Relaxed structures: Fm-3m Cu(111) on P63/m Sr3GaN3(0001)

9 cells of Cu(111) on 1 of Sr3GaN3(0001), with [01-1] along [11-20]; the film is strained by −0.3% and −0.3% in the plane and +0.2% along its normal. The learned potential PET-MAD placed the film on the substrate, for up to three pairs of terminations. DFT then relaxed up to 6 Å on each side of the interface, with the rest of the substrate held and the rest of the film rigid, and the same atoms of each slab alone.

The strained slab of Fm-3m Cu(111) alone (Cu54), relaxed in r2SCAN+rVV10:
54
Lattice="7.5487 0 0 -3.7743 6.5373 0 0 0 24" pbc="T T F"
Cu -1.254 2.171 6.88
Cu 1.263 2.171 6.88
Cu 3.779 2.171 6.88
Cu -2.512 4.351 6.88
Cu 0.005 4.351 6.88
Cu 2.521 4.351 6.88
Cu -3.77 6.53 6.88
Cu -1.254 6.53 6.88
Cu 1.263 6.53 6.88
Cu 1.261 0.72 8.915
Cu 3.777 0.72 8.915
Cu 6.294 0.72 8.915
Cu 0.003 2.899 8.915
Cu 2.519 2.899 8.915
Cu 5.035 2.899 8.915
Cu -1.255 5.078 8.915
Cu 1.261 5.078 8.915
Cu 3.777 5.078 8.915
Cu 0 1.449 10.965
Cu 2.517 1.449 10.965
Cu 5.033 1.449 10.965
Cu -1.258 3.628 10.965
Cu 1.259 3.628 10.965
Cu 3.775 3.628 10.965
Cu -2.516 5.807 10.965
Cu 0 5.807 10.965
Cu 2.517 5.807 10.965
Cu -1.252 2.174 13.017
Cu 1.264 2.174 13.017
Cu 3.78 2.174 13.017
Cu -2.511 4.353 13.017
Cu 0.006 4.353 13.017
Cu 2.522 4.353 13.017
Cu -3.769 6.532 13.017
Cu -1.252 6.532 13.017
Cu 1.264 6.532 13.017
Cu 1.268 0.713 15.053
Cu 3.784 0.713 15.053
Cu 6.3 0.713 15.053
Cu 0.01 2.893 15.053
Cu 2.526 2.893 15.053
Cu 5.042 2.893 15.053
Cu -1.249 5.072 15.053
Cu 1.268 5.072 15.053
Cu 3.784 5.072 15.053
Cu 0.01 1.441 17.085
Cu 2.526 1.441 17.085
Cu 5.042 1.441 17.085
Cu -1.249 3.62 17.085
Cu 1.268 3.62 17.085
Cu 3.784 3.62 17.085
Cu -2.507 5.799 17.085
Cu 0.009 5.799 17.085
Cu 2.526 5.799 17.085
